Relaxed crystal structures

Li2IrTeSe5 (Cmmm), relaxed in r2SCAN:
{"group": "Cmmm", "cell": {"a": 5.396, "b": 7.802, "c": 9.679}, "sites": [["Li", "4i", 0, 0.1841, 0], ["Ir", "2c", 0.5, 0, 0.5], ["Te", "2d", 0, 0, 0.5], ["Se", "2b", 0.5, 0, 0], ["Se", "8n", 0, 0.2754, 0.3154]]}

Li2IrTeSe5 (Pmn21), relaxed in r2SCAN:
{"group": "Pmn2_1", "cell": {"a": 11.961, "b": 6.37, "c": 5.167}, "sites": [["Ir", "2a", 0, 0.7439, 0], ["Li", "4b", 0.3218, 0.7438, 0.0269], ["Te", "2a", 0, 0.1216, 0.1909], ["Se", "2a", 0, 0.3829, 0.8198], ["Se", "4b", 0.3489, 0.1466, 0.1897], ["Se", "4b", 0.3491, 0.3632, 0.8151]]}

Li2IrTeSe5 (P212121), relaxed in r2SCAN:
{"group": "P2_12_12_1", "cell": {"a": 6.296, "b": 6.284, "c": 19.269}, "sites": [["Ir", "4a", -0.0007, 0.0055, 0.0005], ["Te", "4a", 0.1181, 0.6215, -0.0389], ["Se", "4a", -0.1273, 0.3725, 0.036], ["Se", "4a", 0.1087, -0.0763, 0.123], ["Se", "4a", -0.1065, 0.1142, 0.1996], ["Se", "4a", -0.1107, 0.0812, -0.122], ["Se", "4a", 0.1096, -0.1181, -0.1949], ["Li", "4a", 0.4973, 0.0224, 0.1786], ["Li", "4a", 0.4968, -0.0094, -0.1713]]}

Li2IrTeSe5 (P21), relaxed in r2SCAN:
{"group": "P2_1", "cell": {"a": 6.229, "b": 6.192, "c": 43.342, "beta": 87.55}, "sites": [["Se", "2a", 0.7332, 0.8547, 0.0016], ["Se", "2a", 0.6826, 0.1098, 0.0416], ["Se", "2a", 0.1483, 0.5833, 0.0394], ["Se", "2a", 0.9844, 0.0823, 0.0727], ["Se", "2a", 0.4477, 0.6108, 0.0705], ["Se", "2a", 0.8937, 0.8307, 0.1112], ["Se", "2a", 0.4304, 0.337, 0.1086], ["Se", "2a", 0.7716, 0.0866, 0.1492], ["Se", "2a", 0.4409, 0.592, 0.1496], ["Se", "2a", 0.9722, 0.5945, 0.1828], ["Se", "2a", 0.213, 0.095, 0.1828], ["Ir", "2a", 0.854, -0.043, 0.2026], ["Ir", "2a", 0.3206, 0.4569, 0.2024], ["Te", "2a", 0.7131, 0.3477, 0.2179], ["Te", "2a", 0.4529, 0.8479, 0.2178], ["Te", "2a", 0.9412, 0.8491, 0.2596], ["Te", "2a", 0.1999, 0.3491, 0.2595], ["Ir", "2a", 0.3338, -0.0426, 0.2748], ["Ir", "2a", 0.7985, 0.4574, 0.2748], ["Se", "2a", 0.6807, 0.0965, 0.2948], ["Se", "2a", 0.4394, 0.5966, 0.2947], ["Se", "2a", 0.2284, 0.1006, 0.3276], ["Se", "2a", 0.8718, 0.6011, 0.3277], ["Se", "2a", 0.287, 0.8668, 0.3695], ["Se", "2a", 0.7904, 0.3664, 0.3695], ["Li", "2a", 0.0438, 0.1315, 0.3986], ["Li", "2a", 0.0165, 0.6316, 0.3985], ["Li", "2a", 0.5111, 0.1328, 0.3973], ["Li", "2a", 0.5497, 0.6327, 0.3973], ["Se", "2a", 0.7681, 0.9036, 0.4322], ["Se", "2a", 0.2721, 0.4036, 0.4322], ["Li", "2a", 0.009, 0.1553, 0.4661], ["Li", "2a", 0.011, 0.6553, 0.4661], ["Li", "2a", 0.511, 0.1553, 0.466], ["Li", "2a", 0.5091, 0.6553, 0.466], ["Se", "2a", 0.2495, 0.9054, 0.5]]}

Li2IrTeSe5 (P21/c), relaxed in r2SCAN:
{"group": "P2_1/c", "cell": {"a": 8.971, "b": 6.198, "c": 14.615, "beta": 107.81}, "sites": [["Ir", "2a", 0, 0, 0], ["Ir", "2b", 0.5, 0, 0], ["Li", "4e", 0.6589, 0.0087, 0.3282], ["Li", "4e", 0.1479, 0.0319, 0.3221], ["Te", "4e", 0.2053, -0.115, -0.0912], ["Se", "4e", -0.2121, 0.091, -0.1516], ["Se", "4e", -0.1011, -0.374, -0.0035], ["Se", "4e", 0.5627, -0.1057, -0.1493], ["Se", "4e", 0.5402, -0.3747, 0.0649], ["Se", "4e", 0.1365, 0.0978, -0.245]]}

Li2IrTeSe5 (P-1), relaxed in r2SCAN:
{"group": "P-1", "cell": {"a": 9.093, "b": 6.306, "c": 7.74, "alpha": 108, "beta": 110.79, "gamma": 77.84}, "sites": [["Ir", "1a", 0, 0, 0], ["Ir", "1d", 0.5, 0, 0], ["Li", "2i", 0.3636, 0.646, 0.3661], ["Li", "2i", 0.1582, 0.3226, 0.6596], ["Te", "2i", 0.309, -0.0061, 0.1911], ["Se", "2i", 0.3371, 0.3308, 0.4729], ["Se", "2i", -0.0686, 0.2309, 0.2921], ["Se", "2i", -0.0173, 0.3301, -0.1218], ["Se", "2i", 0.7177, 0.085, 0.3107], ["Se", "2i", 0.4049, 0.4056, 0.0131]]}

Li2PtTeSe5 (P-1), no spin, relaxed in r2SCAN:
{"group": "P-1", "cell": {"a": 9.169, "b": 6.399, "c": 7.699, "alpha": 108.14, "beta": 111.28, "gamma": 78.59}, "sites": [["Pt", "1a", 0, 0, 0], ["Pt", "1d", 0.5, 0, 0], ["Li", "2i", 0.3517, 0.6307, 0.3545], ["Li", "2i", 0.1721, 0.3297, 0.6871], ["Te", "2i", 0.3108, -0.0065, 0.1973], ["Se", "2i", 0.3474, 0.3216, 0.4818], ["Se", "2i", -0.072, 0.235, 0.2935], ["Se", "2i", -0.0286, 0.335, -0.1298], ["Se", "2i", 0.7254, 0.0788, 0.3159], ["Se", "2i", 0.406, 0.4087, 0.0194]]}

Li2PtTeSe5 (P21/c), no spin, relaxed in r2SCAN:
{"group": "P2_1/c", "cell": {"a": 9.012, "b": 6.283, "c": 14.572, "beta": 108.22}, "sites": [["Pt", "2a", 0, 0, 0], ["Pt", "2b", 0.5, 0, 0], ["Li", "4e", 0.6696, 0.0052, 0.3387], ["Li", "4e", 0.1478, 0.0518, 0.3309], ["Te", "4e", 0.2029, -0.1203, -0.0933], ["Se", "4e", -0.2171, 0.0958, -0.1526], ["Se", "4e", -0.1038, -0.377, -0.0023], ["Se", "4e", 0.5636, -0.1049, -0.1514], ["Se", "4e", 0.5378, -0.3784, 0.0677], ["Se", "4e", 0.1349, 0.0923, -0.2453]]}

Li2IrTeSe5 (P-1), relaxed in r2SCAN:
{"group": "P-1", "cell": {"a": 8.947, "b": 12.886, "c": 15.539, "alpha": 64.94, "beta": 72.44, "gamma": 88.29}, "sites": [["Ir", "2i", -0.167, 0.09, -0.1647], ["Ir", "2i", 0.3319, 0.5885, -0.1669], ["Ir", "2i", -0.1645, 0.0779, 0.3381], ["Ir", "2i", 0.3309, 0.5745, 0.3375], ["Li", "2i", -0.1721, 0.5952, -0.1673], ["Li", "2i", 0.3124, 0.081, -0.1641], ["Li", "2i", -0.1591, 0.5694, 0.3324], ["Li", "2i", 0.3533, 0.0604, 0.347], ["Li", "2i", 0.0276, 0.2469, -0.0139], ["Li", "2i", 0.4999, 0.7573, -0.0175], ["Li", "2i", 0.0013, 0.2473, 0.5015], ["Li", "2i", 0.5005, 0.746, 0.4981], ["Te", "2i", -0.1316, -0.0671, -0.239], ["Te", "2i", -0.3666, 0.1947, -0.2616], ["Te", "2i", 0.2211, 0.786, -0.1691], ["Te", "2i", 0.4433, 0.3947, -0.1706], ["Se", "2i", -0.2039, -0.2594, -0.0886], ["Se", "2i", -0.2895, 0.1634, -0.417], ["Se", "2i", 0.4488, 0.9004, -0.1746], ["Se", "2i", 0.2251, 0.2856, -0.1806], ["Se", "2i", 0.022, -0.0146, -0.0735], ["Se", "2i", 0.048, 0.2113, -0.3178], ["Se", "2i", -0.3819, -0.0438, -0.0112], ["Se", "2i", -0.2029, 0.2414, -0.1014], ["Se", "2i", 0.388, 0.553, -0.0071], ["Se", "2i", 0.2706, 0.6208, -0.3211], ["Se", "2i", 0.6048, 0.6845, -0.2637], ["Se", "2i", 0.0538, 0.4904, -0.0757], ["Se", "2i", -0.1074, -0.0495, 0.4963], ["Se", "2i", -0.4461, 0.0905, 0.4301], ["Se", "2i", -0.067, 0.2581, 0.3355], ["Se", "2i", -0.2605, -0.0995, 0.3345], ["Se", "2i", 0.5314, 0.5795, 0.4199], ["Se", "2i", 0.1484, 0.5765, 0.2439], ["Se", "2i", 0.11, 0.5579, 0.4905], ["Se", "2i", 0.3006, 0.36, 0.4027]]}

Li2IrTeSe5 (P-1), relaxed in r2SCAN:
{"group": "P-1", "cell": {"a": 9.056, "b": 6.185, "c": 7.966, "alpha": 70.34, "beta": 108.58, "gamma": 90.14}, "sites": [["Ir", "1a", 0, 0, 0], ["Ir", "1d", 0.5, 0, 0], ["Li", "2i", 0.6555, 0.6559, -0.3389], ["Li", "2i", 0.1669, 0.6043, -0.3613], ["Te", "2i", 0.201, -0.0447, -0.1757], ["Se", "2i", -0.2192, 0.2172, -0.2977], ["Se", "2i", -0.1017, -0.3684, -0.0134], ["Se", "2i", 0.5527, 0.0313, -0.2926], ["Se", "2i", 0.5363, -0.4319, 0.13], ["Se", "2i", 0.1285, 0.2653, -0.4973]]}

Li2IrTeSe5 (P-1), relaxed in r2SCAN:
{"group": "P-1", "cell": {"a": 8.91, "b": 6.23, "c": 8.47, "alpha": 116.37, "beta": 80.83, "gamma": 82.33}, "sites": [["Ir", "1a", 0, 0, 0], ["Ir", "1d", 0.5, 0, 0], ["Li", "2i", 0.8724, 0.3137, -0.3855], ["Li", "2i", 0.4001, 0.277, -0.408], ["Te", "2i", 0.2958, -0.2072, -0.1851], ["Se", "2i", -0.0787, -0.0516, -0.2858], ["Se", "2i", -0.0574, -0.4089, -0.0774], ["Se", "2i", 0.7043, -0.2389, -0.2958], ["Se", "2i", 0.5643, -0.3419, 0.0697], ["Se", "2i", 0.3131, -0.0962, -0.4402]]}

Li2IrTeSe5 (P21/c), relaxed in r2SCAN:
{"group": "P2_1/c", "cell": {"a": 8.829, "b": 6.22, "c": 14.645, "beta": 107.88}, "sites": [["Ir", "2a", 0, 0, 0], ["Ir", "2b", 0.5, 0, 0], ["Li", "4e", 0.6945, 0.0289, 0.336], ["Li", "4e", 0.144, 0.0083, 0.3319], ["Se", "4e", 0.2074, -0.0983, -0.0826], ["Se", "4e", -0.1975, 0.0827, -0.1576], ["Se", "4e", -0.1039, -0.3743, -0.0044], ["Te", "4e", 0.5527, -0.1214, -0.16], ["Se", "4e", 0.5373, -0.3742, 0.0649], ["Se", "4e", 0.1424, 0.1095, -0.2255]]}

Li2IrTeSe5 (P1), relaxed in r2SCAN:
{"group": "P1", "cell": {"a": 6.379, "b": 6.13, "c": 6.154, "alpha": 73.79, "beta": 71.13, "gamma": 73.4}, "sites": [["Ir", "1a", 0, 0, 0], ["Li", "1a", 0.3321, 0.357, 0.3205], ["Li", "1a", 0.7061, 0.6064, 0.6386], ["Te", "1a", 0.4303, 0.0227, -0.1855], ["Se", "1a", -0.1609, 0.4101, 0.0367], ["Se", "1a", 0.0346, -0.1616, 0.4043], ["Se", "1a", -0.4107, -0.0177, 0.1628], ["Se", "1a", 0.1502, -0.4124, -0.0303], ["Se", "1a", -0.0163, 0.1543, -0.4126]]}

Li2IrTeSe5 (P-1), relaxed in r2SCAN:
{"group": "P-1", "cell": {"a": 6.228, "b": 7.984, "c": 8.906, "alpha": 74.33, "beta": 82.52, "gamma": 71.96}, "sites": [["Li", "2i", 0.3009, 0.3852, 0.1269], ["Li", "2i", 0.3144, 0.4089, 0.5994], ["Ir", "1a", 0, 0, 0], ["Ir", "1b", 0, 0, 0.5], ["Te", "2i", 0.0229, 0.1848, 0.7049], ["Se", "2i", 0.0565, 0.7046, 0.7037], ["Se", "2i", 0.2338, 0.7141, 0.9215], ["Se", "2i", 0.3323, 0.0755, 0.0597], ["Se", "2i", 0.3434, 0.5602, 0.3127], ["Se", "2i", 0.4115, 0.929, 0.4368]]}

Li2IrTeSe5 (P21/c), relaxed in HSE06:
{"group": "P2_1/c", "cell": {"a": 8.959, "b": 6.134, "c": 14.825, "beta": 107.58}, "sites": [["Ir", "2a", 0, 0, 0], ["Ir", "2b", 0.5, 0, 0], ["Li", "4e", 0.6559, 0.0014, 0.3195], ["Li", "4e", 0.1442, 0.0032, 0.3061], ["Te", "4e", 0.205, -0.1077, -0.09], ["Se", "4e", -0.2136, 0.1041, -0.1467], ["Se", "4e", -0.1016, -0.3761, -0.0103], ["Se", "4e", 0.5639, -0.1038, -0.1474], ["Se", "4e", 0.5422, -0.3765, 0.0623], ["Se", "4e", 0.1403, 0.1135, -0.2394]]}

Li2IrTeSe5 (P-1), relaxed in HSE06:
{"group": "P-1", "cell": {"a": 8.856, "b": 6.182, "c": 8.465, "alpha": 115.99, "beta": 80.92, "gamma": 82.73}, "sites": [["Ir", "1a", 0, 0, 0], ["Ir", "1d", 0.5, 0, 0], ["Li", "2i", 0.8724, 0.3119, -0.3867], ["Li", "2i", 0.4029, 0.2798, -0.4125], ["Te", "2i", 0.2943, -0.2046, -0.1834], ["Se", "2i", -0.0788, -0.0541, -0.2851], ["Se", "2i", -0.0606, -0.4086, -0.0739], ["Se", "2i", 0.7023, -0.2397, -0.2927], ["Se", "2i", 0.5598, -0.3398, 0.0744], ["Se", "2i", 0.3115, -0.0901, -0.436]]}

Li2IrTeSe5 (P21/m), relaxed in r2SCAN:
{"group": "P2_1/m", "cell": {"a": 7.354, "b": 8.282, "c": 14.822, "beta": 102.62}, "sites": [["Li", "4f", 0.0752, 0.0261, 0.4102], ["Li", "4f", 0.3722, 0.513, 0.2915], ["Ir", "2a", 0, 0, 0], ["Ir", "2b", 0.5, 0, 0], ["Te", "2e", 0.5719, 0.25, 0.4882], ["Te", "2e", 0.8566, 0.25, 0.2147], ["Se", "2e", 0.0637, 0.25, 0.0941], ["Se", "2e", 0.2331, 0.25, 0.3387], ["Se", "2e", 0.5259, 0.25, 0.0968], ["Se", "2e", 0.8194, 0.25, 0.6503], ["Se", "4f", 0.206, 0.1007, 0.8999], ["Se", "4f", 0.2933, 0.5092, 0.5834], ["Se", "4f", 0.2945, 0.6, 0.099]]}

Li2IrSe6 (P21/m), no spin, relaxed in r2SCAN:
{"group": "P2_1/m", "cell": {"a": 7.327, "b": 8.27, "c": 14.53, "beta": 104.63}, "sites": [["Li", "4f", 0.0731, 0.0349, 0.4106], ["Li", "4f", 0.3696, 0.5115, 0.2975], ["Ir", "2a", 0, 0, 0], ["Ir", "2b", 0.5, 0, 0], ["Se", "2e", 0.6045, 0.25, 0.4798], ["Se", "2e", 0.8738, 0.25, 0.2055], ["Se", "2e", 0.0685, 0.25, 0.0961], ["Se", "2e", 0.2314, 0.25, 0.3403], ["Se", "2e", 0.5425, 0.25, 0.1002], ["Se", "2e", 0.825, 0.25, 0.6427], ["Se", "4f", 0.1985, 0.1015, 0.8965], ["Se", "4f", 0.2885, 0.5181, 0.5868], ["Se", "4f", 0.3019, 0.5997, 0.1025]]}

Li2IrSe6 (P21/c), no spin, relaxed in r2SCAN:
{"group": "P2_1/c", "cell": {"a": 8.692, "b": 6.149, "c": 14.354, "beta": 107.57}, "sites": [["Ir", "2a", 0, 0, 0], ["Ir", "2b", 0.5, 0, 0], ["Li", "4e", 0.6623, 0.0094, 0.3247], ["Li", "4e", 0.1502, 0.0048, 0.3278], ["Se", "4e", 0.2071, -0.1001, -0.0858], ["Se", "4e", -0.2115, 0.0908, -0.1557], ["Se", "4e", -0.1058, -0.3756, -0.0074], ["Se", "4e", 0.5591, -0.1106, -0.1526], ["Se", "4e", 0.5405, -0.3756, 0.066], ["Se", "4e", 0.1409, 0.1084, -0.2308]]}

Li2IrTeSe5 (P21/m), relaxed in r2SCAN+rVV10:
{"group": "P2_1/m", "cell": {"a": 7.307, "b": 8.244, "c": 14.528, "beta": 102.42}, "sites": [["Li", "4f", 0.0723, 0.0243, 0.4089], ["Li", "4f", 0.3718, 0.5146, 0.2899], ["Ir", "2a", 0, 0, 0], ["Ir", "2b", 0.5, 0, 0], ["Te", "2e", 0.5688, 0.25, 0.4894], ["Te", "2e", 0.8536, 0.25, 0.2181], ["Se", "2e", 0.0636, 0.25, 0.0955], ["Se", "2e", 0.236, 0.25, 0.3393], ["Se", "2e", 0.5226, 0.25, 0.0985], ["Se", "2e", 0.8252, 0.25, 0.6535], ["Se", "4f", 0.206, 0.1001, 0.8968], ["Se", "4f", 0.2951, 0.5078, 0.5849], ["Se", "4f", 0.2943, 0.5999, 0.101]]}

Li2IrTeSe5 (P21/c), relaxed in r2SCAN+rVV10:
{"group": "P2_1/c", "cell": {"a": 8.918, "b": 6.167, "c": 14.435, "beta": 107.97}, "sites": [["Ir", "2a", 0, 0, 0], ["Ir", "2b", 0.5, 0, 0], ["Li", "4e", 0.6578, 0.0097, 0.3287], ["Li", "4e", 0.1505, 0.0352, 0.3236], ["Te", "4e", 0.205, -0.1173, -0.0917], ["Se", "4e", -0.2126, 0.0913, -0.1537], ["Se", "4e", -0.1024, -0.3747, -0.0033], ["Se", "4e", 0.5614, -0.1076, -0.151], ["Se", "4e", 0.541, -0.3751, 0.0663], ["Se", "4e", 0.1345, 0.0958, -0.2475]]}
